Relaxed surfaces of Lu2Ge2O7 (Fd-3m)

Miller indices refer to the conventional cell with roughly a = 9.8 Å. A slab's termination, or an adsorbate's site, needn't be the most stable one. Unless it was free, the lattice is the bulk crystal's, which may come from another functional.

A (211) slab (24 Ge, 24 Lu and 84 O atoms), relaxed in r2SCAN:
132
Lattice="6.9568 0 0 0 17.0406 0 0 0 27.2896" pbc="T T F"
O 3.572 9.756 7.125
O 0.309 5.652 7.509
O 2.721 6.728 7.504
Lu 3.615 0.141 7.815
O 3.094 2.148 7.834
Ge 3.562 8.202 7.851
O 4.902 15.408 7.865
O 5.241 12.304 8.142
O 5.147 7.633 8.329
Lu 5.444 5.485 8.54
O 1.726 12.105 8.53
O 1.936 16.204 8.48
Ge 1.655 5.707 8.602
Ge 5.132 13.933 8.733
Lu 3.54 11.04 8.82
Lu 1.718 14.146 8.95
O 5.266 3.243 9.057
O 3.105 4.674 9.114
Ge 3.422 2.872 9.425
O 3.135 8.86 9.509
O 0.304 9.065 9.495
Lu 0.12 11.209 9.641
O 0.367 4.594 9.727
O 6.618 13.974 9.724
O 3.855 0.804 9.833
O 3.71 13.831 9.815
O 6.53 0.988 9.913
Ge 6.824 2.847 9.902
O 1.664 2.32 10.182
O 1.657 6.651 10.202
Lu 5.35 8.46 10.42
O 5.101 10.644 10.427
Lu 1.561 0.043 10.462
O 5.193 6.261 10.592
Ge 1.661 8.543 10.644
Ge 5.175 0.097 10.845
O 1.73 10.384 11.035
O 1.667 14.669 11.06
O 3.724 3.237 11.361
O 6.561 16.066 11.412
O 3.824 16.017 11.479
O 6.585 3.214 11.635
Lu 6.931 5.726 11.7
Lu 3.441 5.801 11.734
O 0.274 12.353 11.692
Ge 3.426 14.177 11.691
Ge 6.877 14.189 11.662
O 0.259 8.017 11.839
O 2.995 8 11.883
O 3.084 12.405 11.96
O 5.168 13.749 12.217
O 5.113 0.99 12.386
Lu 5.014 11.286 12.491
O 1.671 0.688 12.563
Lu 1.772 2.857 12.598
Ge 1.674 11.357 12.593
Ge 5.104 2.891 12.698
O 1.712 4.981 12.73
O 5.067 4.708 13.039
O 5.122 8.958 12.972
O 0.259 10.384 13.398
O 3.066 10.384 13.436
O 3.043 14.692 13.417
O 0.217 14.618 13.456
Ge 3.382 8.513 13.647
Ge 6.861 8.527 13.642
Lu 3.399 16.939 13.584
Lu 6.878 0.101 13.706
O 3.695 2.423 13.833
O 6.521 2.348 13.872
O 3.738 6.657 13.892
O 6.544 6.657 13.853
O 1.644 8.082 14.318
O 1.588 12.332 14.25
O 5.19 12.06 14.56
Ge 1.626 14.15 14.591
Ge 5.153 5.684 14.697
Lu 5.251 14.183 14.691
O 5.15 16.353 14.727
Lu 1.535 5.754 14.798
O 1.634 16.051 14.903
O 1.69 3.292 15.073
O 6.563 4.636 15.329
O 6.473 9.041 15.406
O 3.738 9.024 15.45
Ge 3.398 2.851 15.628
Ge 6.905 2.863 15.598
O 3.752 4.687 15.597
Lu 6.919 11.24 15.555
Lu 3.453 11.314 15.59
O 3.106 13.827 15.655
O 0.346 1.024 15.811
O 3.082 0.975 15.877
O 0.246 13.804 15.929
O 5.145 2.371 16.229
O 5.208 6.656 16.255
Ge 1.696 16.944 16.445
Ge 5.139 8.498 16.646
O 1.715 10.78 16.697
Lu 5.039 16.998 16.828
O 1.623 6.397 16.863
Lu 1.871 8.581 16.87
O 5.136 10.389 17.088
O 5.143 14.721 17.107
Ge 3.345 14.194 17.388
O 3.052 16.052 17.377
O 0.232 3.21 17.474
O 0.377 16.236 17.457
O 3.14 3.067 17.566
Lu 3.598 5.832 17.649
O 3.845 12.446 17.562
O 3.782 7.976 17.794
O 6.613 8.18 17.78
Ge 6.9 14.169 17.865
O 6.583 12.367 18.175
O 1.788 13.798 18.233
Lu 5.197 2.894 18.339
Lu 0.061 6.001 18.469
Ge 1.653 3.108 18.556
Ge 5.134 11.334 18.688
Lu 1.965 11.556 18.75
O 5.414 0.837 18.81
O 5.204 4.935 18.76
O 1.669 9.407 18.96
O 1.762 4.736 19.148
O 1.424 1.633 19.425
Ge 0.083 8.839 19.438
O 6.573 14.893 19.456
Lu 0.136 16.899 19.474
O 6.199 10.313 19.785
O 3.788 11.389 19.781
O 0.093 7.285 20.165

A (331) slab (20 Ge, 20 Lu and 70 O atoms), relaxed in r2SCAN with the first 44 atoms held:
110
Lattice="6.9568 0 0 3.4784 15.162 0 0 0 26.3833" pbc="T T F"
O 5.218 5.537 11.217
Ge 3.478 4.788 11.393
Ge 6.957 4.788 11.393
Ge 5.218 12.369 11.393
Lu 8.696 12.369 11.393
O 1.739 4.039 11.57
O 3.804 11.247 11.992
O 6.632 11.247 11.992
O 5.218 1.645 12.134
O 1.739 1.197 12.24
Lu 0 0 12.522
Lu 3.478 0 12.522
O 3.153 6.309 12.487
O 7.282 6.309 12.487
Ge 1.739 7.581 12.522
Lu 5.218 7.581 12.522
O 3.153 8.853 12.556
O 7.282 8.853 12.556
O 8.696 13.965 12.804
O 5.218 13.517 12.91
O 3.804 3.915 13.052
O 6.632 3.915 13.052
O 8.696 11.123 13.474
Lu 1.739 2.793 13.65
Ge 5.218 2.793 13.65
Ge 3.478 10.374 13.65
Ge 6.957 10.374 13.65
O 5.218 9.625 13.827
O 3.804 1.671 14.249
O 6.632 1.671 14.249
O 1.739 7.231 14.391
O 5.218 6.783 14.497
O 3.804 11.895 14.744
O 6.632 11.895 14.744
Lu 3.478 5.586 14.779
Lu 6.957 5.586 14.779
Ge 5.218 13.167 14.779
Lu 8.696 13.167 14.779
O 3.804 14.439 14.813
O 6.632 14.439 14.813
O 1.739 4.389 15.061
O 5.218 3.941 15.167
O 3.153 9.501 15.309
O 7.282 9.501 15.309
O 5.218 5.218 7.682
O 1.739 5.514 7.682
O 3.734 10.643 7.878
O 6.701 10.643 7.878
Lu 8.696 11.813 7.974
O 3.817 13.088 7.987
O 6.618 13.088 7.987
Ge 5.218 11.681 8.129
O 1.739 2.84 8.235
Lu 3.475 4.095 8.202
Lu 6.96 4.095 8.202
O 5.218 2.525 8.367
O 3.244 7.841 8.587
O 7.191 7.841 8.587
Ge 1.739 6.811 9.013
Lu 5.218 6.781 9.074
O 5.218 15.121 9.105
O 8.696 13.727 9.214
Ge 3.567 14.332 9.259
Ge 6.868 14.332 9.259
O 3.151 5.632 9.786
O 7.284 5.632 9.786
O 8.696 10.888 9.846
O 5.218 11.312 9.897
Lu 3.449 9.505 9.969
Lu 6.986 9.505 9.969
O 3.827 0.728 10.143
O 6.608 0.728 10.143
Lu 1.739 1.992 10.129
Ge 5.218 2.043 10.13
O 3.779 3.241 10.358
O 6.656 3.241 10.358
O 5.218 8.441 10.542
O 8.696 7.956 10.641
O 3.778 13.497 10.855
O 6.657 13.497 10.855
O 1.739 1.568 15.765
Lu 5.218 8.579 15.79
Ge 3.469 0.741 15.941
Ge 6.966 0.741 15.941
Ge 8.696 8.528 15.95
O 5.218 0.058 16.135
O 3.261 7.268 16.557
O 7.174 7.268 16.557
O 5.218 12.727 16.563
O 8.696 12.443 16.766
Ge 5.218 3.458 16.865
O 3.809 2.337 16.998
O 6.626 2.337 16.998
Lu 1.739 3.356 16.981
Lu 3.49 11.165 17.091
Lu 6.945 11.165 17.091
O 3.769 4.726 17.236
O 6.666 4.726 17.236
O 5.218 9.968 17.337
O 8.696 9.654 17.419
O 3.85 15.029 17.545
O 6.585 15.029 17.545
Ge 5.218 13.76 18.018
Ge 3.501 6.326 18.057
Ge 6.934 6.326 18.057
Lu 8.696 14.007 18.084
O 1.739 5.978 18.631
O 5.218 6.686 18.658
O 3.723 12.836 18.681
O 6.712 12.836 18.681

A (211) slab (36 Ge, 36 Lu and 126 O atoms), relaxed in r2SCAN with the first 70 atoms held:
198
Lattice="6.9568 0 0 0 17.0406 0 0 0 33.3143" pbc="T T F"
Lu 0 0 13.645
Lu 3.478 0 13.645
Ge 0 8.52 13.645
Ge 3.478 8.52 13.645
O 3.804 2.396 13.833
O 6.632 2.396 13.833
O 3.804 6.656 13.833
O 6.632 6.656 13.833
O 1.739 8.076 14.273
O 1.739 12.336 14.273
Lu 1.739 5.68 14.649
Ge 5.218 5.68 14.649
O 5.218 12.07 14.649
Ge 1.739 14.201 14.649
Lu 5.218 14.201 14.649
O 5.218 16.331 14.649
O 1.739 3.285 15.024
O 1.739 16.065 15.024
O 3.804 4.705 15.465
O 6.632 4.705 15.465
O 3.804 8.965 15.465
O 6.632 8.965 15.465
Ge 0 2.84 15.653
Ge 3.478 2.84 15.653
Lu 0 11.36 15.653
Lu 3.478 11.36 15.653
O 0.325 0.976 15.841
O 3.153 0.976 15.841
O 0.325 13.756 15.841
O 3.153 13.756 15.841
O 5.218 2.396 16.282
O 5.218 6.656 16.282
Ge 1.739 0 16.657
Lu 5.218 0 16.657
O 1.739 6.39 16.657
Lu 1.739 8.52 16.657
Ge 5.218 8.52 16.657
O 1.739 10.65 16.657
O 5.218 10.385 17.033
O 5.218 14.645 17.033
O 0.325 3.285 17.474
O 3.153 3.285 17.474
O 0.325 16.065 17.474
O 3.153 16.065 17.474
Lu 0 5.68 17.661
Lu 3.478 5.68 17.661
Ge 0 14.201 17.661
Ge 3.478 14.201 17.661
O 3.804 8.076 17.849
O 6.632 8.076 17.849
O 3.804 12.336 17.849
O 6.632 12.336 17.849
O 1.739 0.976 18.29
O 1.739 13.756 18.29
O 5.218 0.71 18.665
Ge 1.739 2.84 18.665
Lu 5.218 2.84 18.665
O 5.218 4.97 18.665
Lu 1.739 11.36 18.665
Ge 5.218 11.36 18.665
O 1.739 4.705 19.041
O 1.739 8.965 19.041
O 3.804 10.385 19.482
O 6.632 10.385 19.482
O 3.804 14.645 19.482
O 6.632 14.645 19.482
Lu 0 0 19.67
Lu 3.478 0 19.67
Ge 0 8.52 19.67
Ge 3.478 8.52 19.67
O 3.644 9.77 7.115
O 0.416 5.724 7.487
O 2.91 6.682 7.532
Lu 3.711 0.151 7.824
O 3.185 2.16 7.843
Ge 3.669 8.218 7.845
O 5.017 15.432 7.919
O 5.33 12.322 8.148
O 5.272 7.689 8.314
Lu 5.531 5.522 8.488
O 2.034 16.2 8.479
Ge 1.748 5.716 8.6
O 1.827 12.113 8.555
Lu 3.64 11.052 8.824
Ge 5.233 13.942 8.766
O 5.351 3.262 9.032
Lu 1.828 14.149 8.982
O 3.181 4.686 9.187
Ge 3.511 2.875 9.44
O 3.23 8.876 9.501
O 0.406 9.101 9.506
O 0.447 4.607 9.68
Lu 0.22 11.241 9.686
O 3.926 0.804 9.843
O 3.814 13.832 9.848
O 6.725 13.943 9.755
O 6.601 0.985 9.898
Ge 6.906 2.851 9.874
O 1.737 2.319 10.165
O 1.744 6.673 10.186
Lu 5.45 8.486 10.412
Lu 1.645 0.058 10.451
O 5.284 6.28 10.542
O 5.194 10.664 10.46
Ge 1.757 8.568 10.651
Ge 5.25 0.089 10.844
O 1.825 10.399 11.072
O 1.769 14.671 11.092
O 3.814 3.224 11.356
O 6.646 16.061 11.402
O 3.91 16.017 11.506
O 6.662 3.229 11.598
Lu 3.51 5.786 11.611
Lu 0.038 5.723 11.661
O 0.369 12.359 11.741
Ge 0.025 14.188 11.692
Ge 3.519 14.188 11.732
O 0.346 8.023 11.834
O 3.1 8.014 11.864
O 3.185 12.415 11.997
O 5.268 13.756 12.258
O 5.218 0.988 12.379
Lu 5.111 11.283 12.544
O 1.745 0.674 12.552
Lu 1.8 2.832 12.64
O 1.799 4.961 12.626
Ge 1.768 11.363 12.643
Ge 5.195 2.886 12.685
O 5.184 4.714 13.011
O 5.22 8.965 13.008
O 0.333 10.391 13.434
O 3.162 10.379 13.474
O 0.337 14.668 13.46
O 3.176 14.689 13.5
O 3.176 2.351 19.814
O 3.162 6.662 19.84
O 0.337 2.372 19.854
O 0.333 6.649 19.88
O 5.22 8.076 20.306
O 5.184 12.327 20.304
Ge 5.195 14.155 20.629
Ge 1.768 5.677 20.671
O 1.799 12.08 20.688
Lu 1.8 14.208 20.674
Lu 5.111 5.758 20.77
O 1.745 16.367 20.762
O 5.218 16.052 20.935
O 5.268 3.285 21.057
O 3.185 4.626 21.317
O 0.346 9.017 21.48
O 3.1 9.026 21.451
Ge 0.025 2.852 21.622
Ge 3.519 2.852 21.582
O 0.369 4.681 21.573
Lu 0.038 11.317 21.653
Lu 3.51 11.255 21.704
O 6.662 13.812 21.716
O 3.91 1.024 21.808
O 6.646 0.98 21.912
O 3.814 13.816 21.958
O 1.769 2.37 22.222
O 1.825 6.642 22.243
Ge 5.25 16.951 22.47
Ge 1.757 8.472 22.663
O 5.284 10.761 22.773
O 5.194 6.377 22.854
Lu 5.45 8.555 22.903
Lu 1.645 16.983 22.863
O 1.744 10.367 23.128
O 1.737 14.722 23.149
Ge 6.906 14.189 23.44
O 6.601 16.055 23.416
O 3.814 3.208 23.466
O 3.926 16.237 23.471
O 6.725 3.098 23.559
Lu 0.22 5.8 23.628
O 0.447 12.433 23.635
O 0.406 7.94 23.809
O 3.23 8.165 23.814
Ge 3.511 14.166 23.874
O 3.181 12.354 24.128
Lu 1.828 2.891 24.333
O 5.351 13.778 24.283
Ge 5.233 3.099 24.548
Lu 3.64 5.988 24.49
Ge 1.748 11.325 24.715
O 2.034 0.841 24.835
O 1.827 4.928 24.76
Lu 5.531 11.519 24.826
O 5.272 9.352 25
O 5.33 4.719 25.166
O 5.017 1.608 25.395
Ge 3.669 8.822 25.469
O 3.185 14.88 25.472
Lu 3.711 16.89 25.49
O 2.91 10.358 25.782
O 0.416 11.317 25.827
O 3.644 7.271 26.199
